Relaxed crystal structures

Co2AlSi2 (P-4c2), relaxed in r2SCAN:
{"group": "P-4c2", "cell": {"a": 5.351, "c": 8.598}, "sites": [["Co", "2b", 0.5, 0.5, 0.25], ["Co", "2c", 0, 0, 0], ["Co", "4i", 0, 0.5, 0.1148], ["Al", "4e", 0.1762, 0.1762, 0.25], ["Si", "8j", 0.3431, 0.2131, 0.5913]]}
